Relaxed structures from a DFT study of Al(CH3CH(CH2)CH3)(EtCp) adsorbed on Al/Ir-terminated IrAl(110)

They can include metastable forms and reference structures, such as a clean host or a free molecule. Learned potentials proposed many of the starting structures, and made any amorphous part.

A slab (Al57C11H18Ir56), relaxed in rev-vdW-DF2 with the first 56 atoms held:
142
Lattice="14.7277 0 0 -4.9092 12.1497 0 0 0 25" pbc="T T F"
Al 3.682 0 6
Al 11.046 0 6
Ir 1.227 0.868 6
Ir 8.591 0.868 6
Al 6.137 1.736 6
Al 13.5 1.736 6
Ir 3.682 2.603 6
Ir 11.046 2.603 6
Al 1.227 3.471 6
Al 8.591 3.471 6
Ir -1.227 4.339 6
Ir 6.137 4.339 6
Al 3.682 5.207 6
Al 11.046 5.207 6
Ir 1.227 6.075 6
Ir 8.591 6.075 6
Al -1.227 6.943 6
Al 6.137 6.943 6
Ir 3.682 7.811 6
Ir 11.046 7.811 6
Al 1.227 8.678 6
Al 8.591 8.678 6
Ir -1.227 9.546 6
Ir 6.137 9.546 6
Al -3.682 10.414 6
Al 3.682 10.414 6
Ir 1.227 11.282 6
Ir 8.591 11.282 6
Al 0 0 8.126
Al 7.364 0 8.126
Ir 4.909 0.868 8.126
Ir 12.273 0.868 8.126
Al 2.455 1.736 8.126
Al 9.819 1.736 8.126
Ir 0 2.603 8.126
Ir 7.364 2.603 8.126
Al 4.909 3.471 8.126
Al 12.273 3.471 8.126
Ir 2.455 4.339 8.126
Ir 9.819 4.339 8.126
Al 0 5.207 8.126
Al 7.364 5.207 8.126
Ir -2.455 6.075 8.126
Ir 4.909 6.075 8.126
Al 2.455 6.943 8.126
Al 9.819 6.943 8.126
Ir 0 7.811 8.126
Ir 7.364 7.811 8.126
Al -2.455 8.678 8.126
Al 4.909 8.678 8.126
Ir 2.455 9.546 8.126
Ir 9.819 9.546 8.126
Al 0 10.414 8.126
Al 7.364 10.414 8.126
Ir -2.455 11.282 8.126
Ir 4.909 11.282 8.126
Ir 1.229 0.872 10.195
Ir 8.566 0.893 10.212
Ir 3.685 2.602 10.199
Ir 11.031 2.635 10.215
Ir -1.229 4.343 10.2
Ir 6.154 4.317 10.235
Al 3.676 5.199 10.243
Ir 1.227 6.069 10.196
Ir 8.61 6.051 10.234
Ir 3.681 7.798 10.196
Ir 11.052 7.805 10.202
Al 8.601 8.686 10.244
Ir -1.228 9.546 10.193
Ir 6.145 9.537 10.193
Ir 1.22 11.284 10.193
Ir 8.598 11.278 10.195
Al 6.127 1.727 10.288
Al 13.503 1.732 10.259
Al 1.229 3.471 10.271
Al 8.598 3.472 10.294
Al 11.051 5.208 10.289
Al -1.22 6.945 10.263
Al 6.133 6.945 10.289
Al 1.228 8.676 10.263
Al -3.68 10.416 10.273
Al 3.681 10.411 10.255
Al -1.231 12.148 10.261
Al 6.141 12.139 10.259
Ir 4.878 0.849 12.283
Ir 12.294 0.86 12.266
Ir 0.003 2.595 12.272
Ir 2.471 4.36 12.271
Ir -2.432 6.09 12.282
Ir 4.885 6.079 12.322
Ir 0.006 7.811 12.272
Ir 7.368 7.835 12.313
Ir 2.443 9.542 12.268
Ir 9.802 9.542 12.273
Ir -2.448 11.29 12.274
Ir 4.899 11.272 12.261
Al 9.873 1.665 12.381
Ir 7.404 2.605 12.401
Al 12.307 3.461 12.445
Ir 9.806 4.314 12.44
Al 9.807 6.963 12.444
Al 2.44 1.741 12.507
Al 4.897 3.475 12.455
Al 0.028 5.209 12.497
Al 7.365 5.213 12.452
Al 2.452 6.958 12.534
Al -2.445 8.705 12.492
Al 4.889 8.694 12.453
Al -0.008 10.398 12.524
Al 7.351 10.42 12.533
Al -4.901 12.14 12.513
Al 2.431 12.113 12.451
Al 6.34 6.639 14.315
C 8.313 2.525 14.422
C 9.539 3.39 14.449
C 7.158 3.397 14.452
C 9.13 4.778 14.556
H 11.897 5.83 14.616
C 7.606 4.83 14.666
H 8.327 1.547 14.909
H 10.447 3.018 14.93
H 6.23 3.062 14.923
H 9.608 6.814 15.101
H 4.797 8.988 15.067
C 9.864 5.786 15.427
H 3.378 6.924 15.474
C 11.371 5.648 15.579
H 7.35 5.115 15.709
H 11.666 4.647 15.929
C 5.988 7.47 16.074
H 2.628 8.427 16.072
C 4.815 8.467 16.053
C 3.479 7.741 16.208
H 11.752 6.386 16.299
H 6.931 7.992 16.331
H 9.406 5.696 16.433
H 5.827 6.717 16.868
H 5.901 10.135 16.95
C 4.97 9.569 17.105
H 4.128 10.278 17.065
H 3.403 7.293 17.213
H 5.001 9.134 18.117

A slab (Al57C11H18Ir56), relaxed in rev-vdW-DF2 with the first 56 atoms held:
142
Lattice="14.7277 0 0 -4.9092 12.1497 0 0 0 25" pbc="T T F"
Al 3.682 0 6
Al 11.046 0 6
Ir 1.227 0.868 6
Ir 8.591 0.868 6
Al 6.137 1.736 6
Al 13.5 1.736 6
Ir 3.682 2.603 6
Ir 11.046 2.603 6
Al 1.227 3.471 6
Al 8.591 3.471 6
Ir -1.227 4.339 6
Ir 6.137 4.339 6
Al 3.682 5.207 6
Al 11.046 5.207 6
Ir 1.227 6.075 6
Ir 8.591 6.075 6
Al -1.227 6.943 6
Al 6.137 6.943 6
Ir 3.682 7.811 6
Ir 11.046 7.811 6
Al 1.227 8.678 6
Al 8.591 8.678 6
Ir -1.227 9.546 6
Ir 6.137 9.546 6
Al -3.682 10.414 6
Al 3.682 10.414 6
Ir 1.227 11.282 6
Ir 8.591 11.282 6
Al 0 0 8.126
Al 7.364 0 8.126
Ir 4.909 0.868 8.126
Ir 12.273 0.868 8.126
Al 2.455 1.736 8.126
Al 9.819 1.736 8.126
Ir 0 2.603 8.126
Ir 7.364 2.603 8.126
Al 4.909 3.471 8.126
Al 12.273 3.471 8.126
Ir 2.455 4.339 8.126
Ir 9.819 4.339 8.126
Al 0 5.207 8.126
Al 7.364 5.207 8.126
Ir -2.455 6.075 8.126
Ir 4.909 6.075 8.126
Al 2.455 6.943 8.126
Al 9.819 6.943 8.126
Ir 0 7.811 8.126
Ir 7.364 7.811 8.126
Al -2.455 8.678 8.126
Al 4.909 8.678 8.126
Ir 2.455 9.546 8.126
Ir 9.819 9.546 8.126
Al 0 10.414 8.126
Al 7.364 10.414 8.126
Ir -2.455 11.282 8.126
Ir 4.909 11.282 8.126
Ir 1.226 0.857 10.195
Ir 8.597 0.862 10.202
Al 6.149 1.744 10.242
Ir 3.692 2.594 10.193
Ir 11.045 2.603 10.193
Ir -1.234 4.341 10.193
Ir 6.144 4.336 10.195
Ir 1.202 6.1 10.212
Ir 8.593 6.079 10.195
Ir 3.667 7.842 10.215
Ir 11.048 7.809 10.199
Ir -1.209 9.523 10.235
Ir 6.134 9.55 10.2
Al -3.689 10.407 10.24
Ir 1.245 11.259 10.235
Ir 8.591 11.277 10.196
Al 3.679 0.003 10.288
Al 11.054 0.003 10.263
Al 13.502 1.733 10.265
Al 1.227 3.468 10.256
Al 8.593 3.474 10.274
Al 3.686 5.196 10.26
Al 11.042 5.205 10.26
Al -1.237 6.934 10.288
Al 6.139 6.94 10.259
Al 1.234 8.68 10.295
Al 8.593 8.678 10.272
Al 3.687 10.416 10.289
Ir 4.914 0.897 12.313
Ir 12.28 0.868 12.273
Ir -0.01 2.601 12.271
Ir 7.348 2.6 12.273
Ir 2.443 4.329 12.262
Ir 9.826 4.348 12.274
Ir 4.931 6.068 12.265
Ir 12.242 6.055 12.282
Ir 7.367 7.803 12.273
Ir 9.837 9.569 12.271
Ir -2.481 11.284 12.313
Ir 4.932 11.297 12.282
Al 7.352 0.02 12.443
Al 2.433 1.752 12.448
Al 2.509 6.872 12.381
Ir 0.04 7.812 12.4
Al 4.942 8.669 12.445
Ir 2.441 9.522 12.44
Al -0.001 0.017 12.545
Al 9.828 1.764 12.492
Al 4.895 3.479 12.533
Al 12.266 3.455 12.524
Al -0.023 5.171 12.453
Al 7.373 5.198 12.512
Al 9.805 6.95 12.508
Al -2.466 8.68 12.452
Al -0.004 10.422 12.461
Al 7.393 10.415 12.496
Al -1.024 11.879 14.307
C 0.943 7.735 14.422
C -0.211 8.609 14.45
C 2.169 8.599 14.449
C 1.762 9.987 14.556
H 4.527 11.04 14.617
C 0.238 10.042 14.659
H 0.953 6.758 14.911
H 3.076 8.226 14.931
H -1.14 8.277 14.922
H 2.239 12.022 15.108
C 2.496 10.993 15.43
C 4.003 10.854 15.581
H 1.195 0.244 15.721
H -2.837 10.087 15.745
H -0.029 10.336 15.696
H 4.298 9.852 15.928
H 3.336 1.544 15.977
C 3.317 0.441 16.063
H 4.384 11.591 16.303
H 2.037 10.898 16.435
C -2.99 12.128 16.516
C -3.041 10.609 16.696
H 4.062 0.185 16.843
H -4.031 10.276 17.042
H -2.295 10.28 17.44
H 1.488 1.787 17.659
C 1.483 0.696 17.797
H 0.468 0.394 18.101
H 2.17 0.458 18.626
